Relaxed structures from a DFT study of the etch step (*N)2(*NH)SiF + HF(g) + NH3(g) → (*N)2SiF2···*NH2 + NH3(g) (HF adding across the Si-N back bond (to *NH), with NH3 as the proton's relay) on β-Si3N4(0001) with 6.0 F and 6.0 NH per nm²

They can include metastable forms, forms that only their symmetry keeps from distorting, and reference structures, such as a clean host or a free molecule. Many lattices were held, and may come from another functional. Learned potentials proposed many of the starting structures, and made any amorphous part.

A slab (10 F, 31 H, 61 N and 45 Si atoms), relaxed in r2SCAN+rVV10 with the first 60 atoms held:
147
Lattice="13.1581 0 0 -6.5791 11.3953 0 0 0 25" pbc="T T F"
H 10.907 0.976 6
H 6.859 1.361 6
H 1.971 1.461 6
H 4.328 4.775 6
H 0.28 5.159 6
H 8.55 5.26 6
H -2.251 8.573 6
H 6.859 8.958 6
H 1.971 9.058 6
H 4.546 1.866 6.36
H -0.657 2.727 6.36
H 9.269 3.005 6.359
H -2.033 5.664 6.36
H 5.922 6.525 6.36
H 2.689 6.803 6.359
H 4.546 9.463 6.36
H -0.657 10.323 6.36
H -3.89 10.602 6.359
N 8.772 0 7.197
Si 10.487 0.212 7.197
Si 7.731 1.379 7.197
Si 1.52 2.207 7.197
N -0.203 2.392 7.197
N 4.609 2.426 7.197
N 8.752 2.779 7.197
N 2.193 3.798 7.197
Si 3.908 4.011 7.197
Si 1.152 5.177 7.197
Si 8.099 6.006 7.197
N -1.97 6.225 7.197
N 6.376 6.191 7.197
N 2.173 6.577 7.197
N -4.386 7.597 7.197
Si -2.672 7.809 7.197
Si 7.731 8.975 7.197
Si 1.52 9.804 7.197
N -0.203 9.989 7.197
N 4.609 10.023 7.197
N -4.406 10.375 7.197
N 4.386 0 8.649
N 10.985 1.02 8.649
N 1.97 1.372 8.649
N 6.783 1.406 8.649
Si 5.059 1.591 8.649
Si -1.152 2.42 8.649
Si 9.251 3.586 8.649
N -2.193 3.799 8.649
N 4.406 4.818 8.649
N 0.203 5.205 8.649
N 8.549 5.171 8.649
Si -1.52 5.389 8.649
Si 5.427 6.218 8.649
Si 2.672 7.384 8.649
N 4.386 7.597 8.649
N -2.173 8.617 8.649
N 1.97 8.969 8.649
N 6.782 9.003 8.649
Si 5.059 9.188 8.649
Si -1.152 10.017 8.649
Si -3.908 11.183 8.649
Si 10.482 0.197 10.082
Si 7.735 1.373 10.085
Si 1.519 2.186 10.148
N -0.217 2.39 10.089
N 4.629 2.423 10.097
N 8.756 2.783 10.102
N 2.193 3.791 10.104
Si 3.903 3.998 10.088
Si 1.164 5.168 10.091
Si 8.097 6.013 10.09
N -1.955 6.215 10.111
N 6.37 6.181 10.1
N 2.169 6.59 10.099
N -4.382 7.599 10.103
Si -2.666 7.805 10.091
Si 7.75 8.996 10.088
Si 1.5 9.803 10.089
N -0.225 9.981 10.106
N 4.625 10.015 10.103
N -4.403 10.404 10.114
N 2.192 11.386 10.094
N 10.924 1.026 11.537
N 6.788 1.331 11.519
Si -1.155 2.386 11.535
N 4.365 4.84 11.519
N 8.602 5.195 11.54
N -2.22 8.637 11.534
N 6.796 8.95 11.528
N 1.987 8.988 11.532
N 1.959 1.422 11.613
Si 5.073 1.599 11.565
Si 9.255 3.588 11.559
N -2.184 3.789 11.643
N 0.225 5.149 11.56
Si -1.492 5.376 11.567
Si 5.418 6.201 11.556
Si 2.676 7.401 11.552
Si 5.087 9.178 11.557
Si -1.185 10.024 11.566
Si -3.944 11.249 11.6
N 4.374 0.017 11.679
N 4.394 7.598 11.657
N -0.191 2.287 12.942
N 4.742 2.563 12.936
N 8.687 2.736 12.943
N 6.44 6.138 12.935
N 2.14 6.549 12.93
N -0.163 9.938 12.945
N 4.616 10.086 12.934
N -4.469 10.3 12.941
Si 10.428 0.193 12.953
Si 7.712 1.342 12.961
Si 3.909 4.028 12.966
Si 1.224 5.133 12.967
Si 8.12 6.006 12.972
N -1.934 6.279 12.98
Si -2.692 7.817 12.967
Si 7.732 8.921 12.966
Si 1.519 9.798 12.971
N 2.227 3.786 13.145
N 8.783 7.567 13.126
N 2.17 11.38 13.113
Si 1.552 2.19 13.316
H -0.585 1.599 13.578
H -1.183 6.272 13.665
H 4.608 1.99 13.762
H 8.653 3.297 13.786
H 5.963 6.345 13.804
H 2.626 6.798 13.784
H 4.644 9.561 13.8
H -0.622 10.215 13.806
H -4.053 10.61 13.811
F 2.704 1.201 13.968
H -1.047 3.249 14.103
F 4.355 4.911 14.23
F 6.768 8.874 14.242
F 10.901 0.978 14.284
F 6.806 1.345 14.272
F 0.276 5.225 14.274
F 8.597 5.169 14.266
F -2.2 8.604 14.265
F 2.025 8.996 14.257
H -2.164 4.49 14.491
F 1.011 2.331 14.932
N -1.695 3.657 14.864
H 10.786 2.939 15.111
H -1.106 3.897 15.657

A slab (10 F, 31 H, 61 N and 45 Si atoms), relaxed in r2SCAN+rVV10 with the first 60 atoms held:
147
Lattice="13.1581 0 0 -6.5791 11.3953 0 0 0 25" pbc="T T F"
H 10.907 0.976 6
H 6.859 1.361 6
H 1.971 1.461 6
H 4.328 4.775 6
H 0.28 5.159 6
H 8.55 5.26 6
H -2.251 8.573 6
H 6.859 8.958 6
H 1.971 9.058 6
H 4.546 1.866 6.36
H -0.657 2.727 6.36
H 9.269 3.005 6.359
H -2.033 5.664 6.36
H 5.922 6.525 6.36
H 2.689 6.803 6.359
H 4.546 9.463 6.36
H -0.657 10.323 6.36
H -3.89 10.602 6.359
N 8.772 0 7.197
Si 10.487 0.212 7.197
Si 7.731 1.379 7.197
Si 1.52 2.207 7.197
N -0.203 2.392 7.197
N 4.609 2.426 7.197
N 8.752 2.779 7.197
N 2.193 3.798 7.197
Si 3.908 4.011 7.197
Si 1.152 5.177 7.197
Si 8.099 6.006 7.197
N -1.97 6.225 7.197
N 6.376 6.191 7.197
N 2.173 6.577 7.197
N -4.386 7.597 7.197
Si -2.672 7.809 7.197
Si 7.731 8.975 7.197
Si 1.52 9.804 7.197
N -0.203 9.989 7.197
N 4.609 10.023 7.197
N -4.406 10.375 7.197
N 4.386 0 8.649
N 10.985 1.02 8.649
N 1.97 1.372 8.649
N 6.783 1.406 8.649
Si 5.059 1.591 8.649
Si -1.152 2.42 8.649
Si 9.251 3.586 8.649
N -2.193 3.799 8.649
N 4.406 4.818 8.649
N 0.203 5.205 8.649
N 8.549 5.171 8.649
Si -1.52 5.389 8.649
Si 5.427 6.218 8.649
Si 2.672 7.384 8.649
N 4.386 7.597 8.649
N -2.173 8.617 8.649
N 1.97 8.969 8.649
N 6.782 9.003 8.649
Si 5.059 9.188 8.649
Si -1.152 10.017 8.649
Si -3.908 11.183 8.649
Si 10.489 0.19 10.08
Si 7.745 1.376 10.086
Si 1.511 2.186 10.147
N -0.221 2.393 10.089
N 4.629 2.421 10.101
N 8.758 2.787 10.098
N 2.194 3.78 10.11
Si 3.905 4 10.088
Si 1.164 5.164 10.091
Si 8.089 6.015 10.089
N -1.941 6.222 10.104
N 6.365 6.191 10.097
N 2.164 6.588 10.1
N -4.38 7.599 10.103
Si -2.664 7.804 10.096
Si 7.748 8.992 10.091
Si 1.501 9.801 10.093
N -0.223 9.985 10.107
N 4.627 10.011 10.102
N -4.401 10.404 10.116
N 2.199 11.386 10.1
N 10.963 1.012 11.533
N 6.813 1.353 11.529
Si -1.213 2.424 11.486
N 4.348 4.86 11.51
N 8.558 5.19 11.534
N -2.203 8.621 11.546
N 1.983 8.986 11.538
N 6.797 8.958 11.531
N 1.902 1.386 11.63
Si 5.1 1.611 11.569
Si 9.231 3.604 11.56
N 10.953 3.812 11.629
N 0.225 5.117 11.551
Si -1.49 5.393 11.566
Si 5.413 6.212 11.554
Si 2.665 7.395 11.56
Si 5.086 9.175 11.558
Si -1.178 10.02 11.573
Si -3.931 11.224 11.605
N 4.382 0.026 11.671
N 4.383 7.601 11.654
N 4.803 2.616 12.918
N 8.728 2.724 12.938
N 6.426 6.16 12.931
N -1.966 6.274 12.949
N 2.125 6.532 12.935
N -0.158 9.954 12.95
N 4.62 10.083 12.932
Si 10.439 0.192 12.958
Si 7.737 1.351 12.977
N -0.224 2.365 12.953
Si 3.921 4.051 12.965
Si 1.202 5.12 12.978
Si 8.107 6.004 12.98
Si -2.689 7.806 12.986
Si 7.729 8.919 12.978
Si 1.523 9.799 12.981
N -4.474 10.307 12.956
N 8.776 7.572 13.135
N 2.185 11.378 13.13
N 2.237 3.768 13.156
Si 1.683 2.134 13.288
H -0.518 1.525 13.457
H -0.572 3.08 13.608
H 4.779 2.079 13.777
H 9.251 2.981 13.772
H -2.025 5.684 13.777
H 5.95 6.37 13.801
H 2.581 6.806 13.798
H 4.648 9.56 13.799
H -0.621 10.215 13.813
H -4.003 10.572 13.814
F 2.917 1.22 13.895
F 4.346 4.933 14.232
F 0.236 5.101 14.25
F 6.754 8.887 14.245
F 10.956 0.991 14.251
F 6.799 1.319 14.266
F 8.568 5.181 14.268
F -2.234 8.64 14.268
F 2.029 8.985 14.257
F 1.044 2.009 14.821
N -2.073 3.765 15.356
H 10.97 2.816 15.698
H -1.214 4.108 15.775
H 10.327 4.31 15.758

A slab (10 F, 31 H, 61 N and 45 Si atoms), relaxed in r2SCAN+rVV10 with the first 60 atoms held:
147
Lattice="13.1581 0 0 -6.5791 11.3953 0 0 0 25" pbc="T T F"
H 10.907 0.976 6
H 6.859 1.361 6
H 1.971 1.461 6
H 4.328 4.775 6
H 0.28 5.159 6
H 8.55 5.26 6
H -2.251 8.573 6
H 6.859 8.958 6
H 1.971 9.058 6
H 4.546 1.866 6.36
H -0.657 2.727 6.36
H 9.269 3.005 6.359
H -2.033 5.664 6.36
H 5.922 6.525 6.36
H 2.689 6.803 6.359
H 4.546 9.463 6.36
H -0.657 10.323 6.36
H -3.89 10.602 6.359
N 8.772 0 7.197
Si 10.487 0.212 7.197
Si 7.731 1.379 7.197
Si 1.52 2.207 7.197
N -0.203 2.392 7.197
N 4.609 2.426 7.197
N 8.752 2.779 7.197
N 2.193 3.798 7.197
Si 3.908 4.011 7.197
Si 1.152 5.177 7.197
Si 8.099 6.006 7.197
N -1.97 6.225 7.197
N 6.376 6.191 7.197
N 2.173 6.577 7.197
N -4.386 7.597 7.197
Si -2.672 7.809 7.197
Si 7.731 8.975 7.197
Si 1.52 9.804 7.197
N -0.203 9.989 7.197
N 4.609 10.023 7.197
N -4.406 10.375 7.197
N 4.386 0 8.649
N 10.985 1.02 8.649
N 1.97 1.372 8.649
N 6.783 1.406 8.649
Si 5.059 1.591 8.649
Si -1.152 2.42 8.649
Si 9.251 3.586 8.649
N -2.193 3.799 8.649
N 4.406 4.818 8.649
N 0.203 5.205 8.649
N 8.549 5.171 8.649
Si -1.52 5.389 8.649
Si 5.427 6.218 8.649
Si 2.672 7.384 8.649
N 4.386 7.597 8.649
N -2.173 8.617 8.649
N 1.97 8.969 8.649
N 6.782 9.003 8.649
Si 5.059 9.188 8.649
Si -1.152 10.017 8.649
Si -3.908 11.183 8.649
N 8.772 0 10.103
Si 10.489 0.204 10.091
Si 7.739 1.386 10.092
Si 1.507 2.21 10.093
N -0.22 2.383 10.105
N 4.621 2.415 10.103
N 8.755 2.794 10.103
N 2.192 3.798 10.102
Si 3.908 4 10.091
Si 1.159 5.183 10.093
Si 8.089 6.008 10.092
N -1.959 6.213 10.104
N 6.361 6.186 10.103
N 2.178 6.591 10.101
N -4.387 7.596 10.105
Si -2.669 7.797 10.091
Si 7.741 8.983 10.09
Si 1.509 9.808 10.091
N -0.219 9.983 10.105
N 4.624 10.015 10.102
N -4.404 10.392 10.103
N 10.953 1.024 11.537
N 1.995 1.4 11.537
N 6.792 1.374 11.536
N 4.371 4.827 11.534
N 0.215 5.174 11.537
N 8.573 5.194 11.536
N -2.211 8.622 11.537
N 1.994 8.993 11.533
N 6.795 8.975 11.537
Si 5.075 1.59 11.57
Si -1.157 2.405 11.581
Si 9.247 3.6 11.57
Si -1.501 5.383 11.571
Si 5.416 6.203 11.568
Si 2.668 7.399 11.565
Si 5.077 9.185 11.564
Si -1.166 10 11.569
Si -3.915 11.203 11.568
N -2.192 3.796 11.666
N 4.389 7.599 11.665
N -2.194 11.394 11.676
N 4.612 2.502 12.943
N 8.696 2.739 12.945
N 6.437 6.157 12.942
N -1.97 6.29 12.947
N 2.122 6.543 12.938
N -0.147 9.939 12.945
N 4.609 10.09 12.944
N -4.468 10.341 12.946
Si 10.454 0.222 12.971
Si 7.727 1.352 12.978
Si 1.536 2.225 12.981
N -0.145 2.354 12.952
Si 3.881 4.029 12.979
Si 1.149 5.157 12.985
Si 8.122 6.011 12.981
Si -2.692 7.816 12.979
Si 7.733 8.943 12.975
Si 1.538 9.81 12.975
N 2.191 3.802 13.132
N 8.772 7.593 13.134
N 2.184 11.389 13.124
H 4.638 1.979 13.811
H -0.559 2.646 13.846
H 9.169 2.999 13.804
H -1.914 5.771 13.817
H 5.962 6.357 13.815
H 2.548 6.835 13.809
H 4.542 9.527 13.784
H -0.612 10.182 13.813
H -3.938 10.556 13.783
F 2.055 1.395 14.249
F 10.904 1.037 14.264
F 6.768 1.325 14.255
F 4.351 4.869 14.254
F 0.198 5.181 14.255
F 8.607 5.196 14.262
F -2.242 8.668 14.255
F 6.783 8.947 14.265
F 2.048 8.998 14.254
H -6.488 11.385 15.16
F -0.563 2.829 15.685
H -0.388 1.858 15.888
N -0.08 0.392 16.076
H 5.728 11.275 16.491
H 0.746 0.222 16.639

A slab (10 F, 31 H, 61 N and 45 Si atoms), relaxed in r2SCAN+rVV10 with the first 60 atoms held:
147
Lattice="13.1581 0 0 -6.5791 11.3953 0 0 0 25" pbc="T T F"
H 10.907 0.976 6
H 6.859 1.361 6
H 1.971 1.461 6
H 4.328 4.775 6
H 0.28 5.159 6
H 8.55 5.26 6
H -2.251 8.573 6
H 6.859 8.958 6
H 1.971 9.058 6
H 4.546 1.866 6.36
H -0.657 2.727 6.36
H 9.269 3.005 6.359
H -2.033 5.664 6.36
H 5.922 6.525 6.36
H 2.689 6.803 6.359
H 4.546 9.463 6.36
H -0.657 10.323 6.36
H -3.89 10.602 6.359
N 8.772 0 7.197
Si 10.487 0.212 7.197
Si 7.731 1.379 7.197
Si 1.52 2.207 7.197
N -0.203 2.392 7.197
N 4.609 2.426 7.197
N 8.752 2.779 7.197
N 2.193 3.798 7.197
Si 3.908 4.011 7.197
Si 1.152 5.177 7.197
Si 8.099 6.006 7.197
N -1.97 6.225 7.197
N 6.376 6.191 7.197
N 2.173 6.577 7.197
N -4.386 7.597 7.197
Si -2.672 7.809 7.197
Si 7.731 8.975 7.197
Si 1.52 9.804 7.197
N -0.203 9.989 7.197
N 4.609 10.023 7.197
N -4.406 10.375 7.197
N 4.386 0 8.649
N 10.985 1.02 8.649
N 1.97 1.372 8.649
N 6.783 1.406 8.649
Si 5.059 1.591 8.649
Si -1.152 2.42 8.649
Si 9.251 3.586 8.649
N -2.193 3.799 8.649
N 4.406 4.818 8.649
N 0.203 5.205 8.649
N 8.549 5.171 8.649
Si -1.52 5.389 8.649
Si 5.427 6.218 8.649
Si 2.672 7.384 8.649
N 4.386 7.597 8.649
N -2.173 8.617 8.649
N 1.97 8.969 8.649
N 6.782 9.003 8.649
Si 5.059 9.188 8.649
Si -1.152 10.017 8.649
Si -3.908 11.183 8.649
N 8.771 0 10.1
Si 10.487 0.203 10.091
Si 7.738 1.385 10.091
Si 1.514 2.212 10.089
N -0.216 2.39 10.104
N 4.624 2.419 10.102
N 8.751 2.795 10.102
N 2.194 3.8 10.102
Si 3.91 4.002 10.091
Si 1.16 5.184 10.091
Si 8.089 6.009 10.091
N -1.957 6.215 10.104
N 6.361 6.182 10.103
N 2.175 6.594 10.105
N -4.385 7.596 10.1
Si -2.67 7.799 10.092
Si 7.737 8.98 10.092
Si 1.51 9.808 10.092
N -0.218 9.983 10.104
N 4.619 10.013 10.107
N -4.402 10.389 10.105
N 10.935 1.04 11.53
N 2.017 1.404 11.526
N 6.79 1.369 11.533
N 4.37 4.83 11.534
N 0.211 5.164 11.537
N 8.576 5.197 11.534
N -2.21 8.627 11.536
N 1.999 8.997 11.537
N 6.79 8.954 11.531
Si 5.074 1.588 11.567
Si -1.162 2.405 11.569
Si 9.242 3.6 11.568
Si -1.506 5.385 11.569
Si 5.419 6.207 11.57
Si 2.667 7.402 11.571
Si 5.078 9.19 11.577
Si -1.162 10.004 11.57
Si -3.914 11.195 11.574
N 4.386 -0.001 11.671
N 10.963 3.798 11.672
N 4.387 7.598 11.675
N -0.133 2.33 12.938
N 4.617 2.503 12.942
N 8.676 2.747 12.941
N 6.44 6.143 12.945
N -1.962 6.299 12.943
N 2.102 6.547 12.945
N -0.142 9.948 12.943
N 4.628 10.116 12.948
N -4.49 10.348 12.946
Si 10.459 0.235 12.973
Si 7.723 1.349 12.976
Si 1.556 2.216 12.966
Si 3.888 4.03 12.976
Si 1.149 5.15 12.976
Si 8.127 6.018 12.976
Si -2.692 7.828 12.981
Si 7.723 8.945 12.979
Si 1.544 9.813 12.982
N 2.193 3.801 13.125
N -4.383 7.598 13.125
N 2.19 11.394 13.127
H 4.633 1.975 13.807
H -0.62 2.301 13.826
H 9.115 3.033 13.807
H -1.956 5.768 13.807
H 5.98 6.423 13.805
H 2.539 6.838 13.812
H 4.83 9.68 13.842
H -0.614 10.173 13.812
H -4.196 10.727 13.84
F 10.885 1.122 14.236
F 2.089 1.419 14.242
F 6.749 8.874 14.238
F 6.769 1.326 14.257
F 4.338 4.867 14.259
F 0.205 5.12 14.273
F 8.634 5.201 14.253
F -2.224 8.656 14.262
F 2.03 8.995 14.263
F -6.562 11.392 15.561
H -0.047 0.943 15.76
H 0.186 3.303 15.787
N -0.214 2.508 16.28
H -1.199 2.711 16.421
H 0.217 2.49 17.199

A slab (10 F, 31 H, 61 N and 45 Si atoms), relaxed in r2SCAN+rVV10 with the first 60 atoms held:
147
Lattice="13.1581 0 0 -6.5791 11.3953 0 0 0 25" pbc="T T F"
H 10.907 0.976 6
H 6.859 1.361 6
H 1.971 1.461 6
H 4.328 4.775 6
H 0.28 5.159 6
H 8.55 5.26 6
H -2.251 8.573 6
H 6.859 8.958 6
H 1.971 9.058 6
H 4.546 1.866 6.36
H -0.657 2.727 6.36
H 9.269 3.005 6.359
H -2.033 5.664 6.36
H 5.922 6.525 6.36
H 2.689 6.803 6.359
H 4.546 9.463 6.36
H -0.657 10.323 6.36
H -3.89 10.602 6.359
N 8.772 0 7.197
Si 10.487 0.212 7.197
Si 7.731 1.379 7.197
Si 1.52 2.207 7.197
N -0.203 2.392 7.197
N 4.609 2.426 7.197
N 8.752 2.779 7.197
N 2.193 3.798 7.197
Si 3.908 4.011 7.197
Si 1.152 5.177 7.197
Si 8.099 6.006 7.197
N -1.97 6.225 7.197
N 6.376 6.191 7.197
N 2.173 6.577 7.197
N -4.386 7.597 7.197
Si -2.672 7.809 7.197
Si 7.731 8.975 7.197
Si 1.52 9.804 7.197
N -0.203 9.989 7.197
N 4.609 10.023 7.197
N -4.406 10.375 7.197
N 4.386 0 8.649
N 10.985 1.02 8.649
N 1.97 1.372 8.649
N 6.783 1.406 8.649
Si 5.059 1.591 8.649
Si -1.152 2.42 8.649
Si 9.251 3.586 8.649
N -2.193 3.799 8.649
N 4.406 4.818 8.649
N 0.203 5.205 8.649
N 8.549 5.171 8.649
Si -1.52 5.389 8.649
Si 5.427 6.218 8.649
Si 2.672 7.384 8.649
N 4.386 7.597 8.649
N -2.173 8.617 8.649
N 1.97 8.969 8.649
N 6.782 9.003 8.649
Si 5.059 9.188 8.649
Si -1.152 10.017 8.649
Si -3.908 11.183 8.649
N 8.772 0.002 10.108
Si 10.491 0.203 10.093
Si 7.739 1.388 10.092
Si 1.506 2.209 10.094
N -0.219 2.383 10.101
N 4.622 2.414 10.105
N 8.751 2.795 10.096
N 2.192 3.797 10.105
Si 3.908 3.998 10.091
Si 1.158 5.184 10.094
Si 8.089 6.009 10.092
N -1.956 6.214 10.102
N 6.361 6.184 10.101
N 2.177 6.592 10.101
N -4.384 7.596 10.105
Si -2.666 7.796 10.094
Si 7.742 8.982 10.091
Si 1.509 9.809 10.092
N -0.22 9.987 10.107
N 4.622 10.013 10.102
N -4.401 10.392 10.105
N 10.96 1.02 11.541
N 1.977 1.397 11.546
N 6.799 1.389 11.546
N 4.373 4.82 11.536
N 0.217 5.182 11.541
N 8.559 5.19 11.54
N -2.2 8.61 11.546
N 1.995 8.998 11.536
N 6.797 8.967 11.535
Si 5.078 1.589 11.573
Si -1.162 2.409 11.57
Si 9.251 3.605 11.554
N -2.192 3.797 11.631
Si -1.502 5.384 11.57
Si 5.412 6.202 11.562
Si 2.669 7.404 11.562
Si 5.082 9.18 11.562
Si -1.168 9.998 11.573
Si -3.92 11.203 11.573
N 4.384 0 11.674
N 4.388 7.596 11.655
N 4.61 2.496 12.948
N 8.737 2.737 12.937
N 6.425 6.163 12.938
N 2.13 6.547 12.937
N -0.142 9.957 12.945
N 4.613 10.078 12.94
N -4.469 10.337 12.946
Si 10.477 0.212 12.979
Si 7.753 1.362 12.975
Si 1.521 2.228 12.987
N -0.162 2.385 12.957
Si 3.88 4.024 12.979
Si 1.154 5.165 12.986
Si 8.109 6.013 12.982
N -1.988 6.262 12.954
Si -2.689 7.798 12.988
Si 7.732 8.942 12.979
Si 1.543 9.816 12.979
N 2.189 3.802 13.133
N 8.772 7.587 13.138
N 2.2 11.393 13.137
H 9.373 2.913 13.71
H 4.576 1.95 13.802
H -0.635 2.759 13.781
H -2.036 5.674 13.788
H 5.956 6.412 13.801
H 2.556 6.843 13.807
H 4.653 9.557 13.808
H -0.616 10.158 13.818
H -4.027 10.621 13.813
F 10.926 1.01 14.286
F 2.036 1.405 14.257
F 6.82 1.369 14.28
F 4.35 4.858 14.26
F 0.234 5.185 14.279
F 8.541 5.199 14.286
F -2.229 8.65 14.26
F 6.773 8.922 14.257
F 2.033 9.001 14.263
F -2.118 3.824 14.815
H 10.314 3.466 15.432
H 8.308 3.283 15.832
H 9.142 1.903 16.148
N 9.178 2.916 16.207
H 9.224 3.168 17.188

A slab (10 F, 28 H, 60 N and 45 Si atoms), relaxed in r2SCAN+rVV10 with the first 60 atoms held:
143
Lattice="13.1581 0 0 -6.5791 11.3953 0 0 0 25" pbc="T T F"
H 10.907 0.976 6
H 6.859 1.361 6
H 1.971 1.461 6
H 4.328 4.775 6
H 0.28 5.159 6
H 8.55 5.26 6
H -2.251 8.573 6
H 6.859 8.958 6
H 1.971 9.058 6
H 4.546 1.866 6.36
H -0.657 2.727 6.36
H 9.268 3.005 6.359
H -2.033 5.664 6.36
H 5.922 6.525 6.36
H 2.69 6.803 6.359
H 4.546 9.463 6.36
H -0.657 10.323 6.36
H -3.89 10.602 6.359
N 8.772 0 7.197
Si 10.487 0.212 7.197
Si 7.731 1.378 7.197
Si 1.52 2.207 7.197
N -0.203 2.392 7.197
N 4.609 2.426 7.197
N 8.752 2.779 7.197
N 2.193 3.798 7.197
Si 3.908 4.011 7.197
Si 1.152 5.177 7.197
Si 8.099 6.006 7.197
N -1.97 6.225 7.197
N 6.376 6.19 7.197
N 2.173 6.577 7.197
N -4.386 7.597 7.197
Si -2.672 7.809 7.197
Si 7.731 8.975 7.197
Si 1.52 9.804 7.197
N -0.203 9.989 7.197
N 4.609 10.023 7.197
N -4.406 10.375 7.197
N 4.386 0 8.649
N 10.985 1.02 8.649
N 1.97 1.372 8.649
N 6.782 1.406 8.649
Si 5.059 1.591 8.649
Si -1.152 2.42 8.649
Si 9.251 3.586 8.649
N -2.193 3.798 8.649
N 4.406 4.818 8.649
N 0.203 5.205 8.649
N 8.549 5.171 8.649
Si -1.52 5.39 8.649
Si 5.427 6.218 8.649
Si 2.672 7.384 8.649
N 4.386 7.597 8.649
N -2.173 8.617 8.649
N 1.97 8.969 8.649
N 6.782 9.003 8.649
Si 5.059 9.188 8.649
Si -1.152 10.017 8.649
Si -3.908 11.183 8.649
Si 10.491 0.19 10.082
Si 7.746 1.372 10.084
Si 1.511 2.186 10.145
N -0.222 2.395 10.09
N 4.63 2.425 10.1
N 8.76 2.786 10.101
N 2.194 3.779 10.11
Si 3.905 4.002 10.089
Si 1.165 5.162 10.089
Si 8.088 6.016 10.089
N -1.941 6.225 10.107
N 6.363 6.191 10.1
N 2.164 6.587 10.101
N -4.382 7.599 10.103
Si -2.667 7.808 10.095
Si 7.745 8.991 10.092
Si 1.504 9.799 10.095
N -0.22 9.983 10.104
N 4.627 10.01 10.104
N -4.4 10.4 10.113
N 2.202 11.383 10.1
N 10.962 1.019 11.532
N 6.811 1.335 11.521
Si -1.211 2.429 11.49
N 4.34 4.866 11.512
N 0.224 5.106 11.544
N 8.567 5.196 11.531
N -2.213 8.639 11.536
N 1.982 8.981 11.54
N 6.793 8.957 11.532
N 1.912 1.377 11.619
Si 5.103 1.614 11.566
Si 9.227 3.605 11.565
Si -1.488 5.4 11.569
Si 5.414 6.213 11.56
Si 2.659 7.387 11.569
Si 5.081 9.178 11.566
Si -1.173 10.026 11.569
Si -3.923 11.217 11.599
N 4.387 0.029 11.665
N 10.952 3.817 11.655
N 4.379 7.601 11.671
N -0.207 2.363 12.945
N 4.829 2.631 12.911
N 8.697 2.728 12.935
N 6.434 6.153 12.934
N -1.944 6.31 12.941
N 2.106 6.516 12.943
N -0.156 9.953 12.948
N 4.623 10.097 12.937
Si 10.439 0.207 12.964
Si 7.726 1.34 12.972
Si 3.924 4.051 12.967
Si 1.196 5.092 12.973
Si 8.118 6.009 12.978
Si -2.692 7.832 12.979
Si 7.726 8.925 12.979
Si 1.525 9.798 12.982
N -4.474 10.312 12.955
N 8.777 7.579 13.131
N 2.185 11.378 13.127
N 2.239 3.747 13.168
Si 1.71 2.097 13.276
H -0.525 1.552 13.482
H -0.478 3.114 13.585
H 4.822 2.099 13.774
H 9.082 3.054 13.815
H -1.886 5.805 13.819
H 5.962 6.368 13.804
H 2.575 6.779 13.803
H 4.649 9.575 13.806
H -0.621 10.212 13.811
H -4.01 10.583 13.815
F 2.98 1.219 13.864
F 10.943 1.041 14.237
F 4.341 4.939 14.231
F 0.177 5.02 14.211
F 8.614 5.176 14.247
F 6.754 8.89 14.246
F 6.792 1.307 14.263
F -2.237 8.661 14.262
F 2.031 8.981 14.255
F 1.061 1.875 14.783
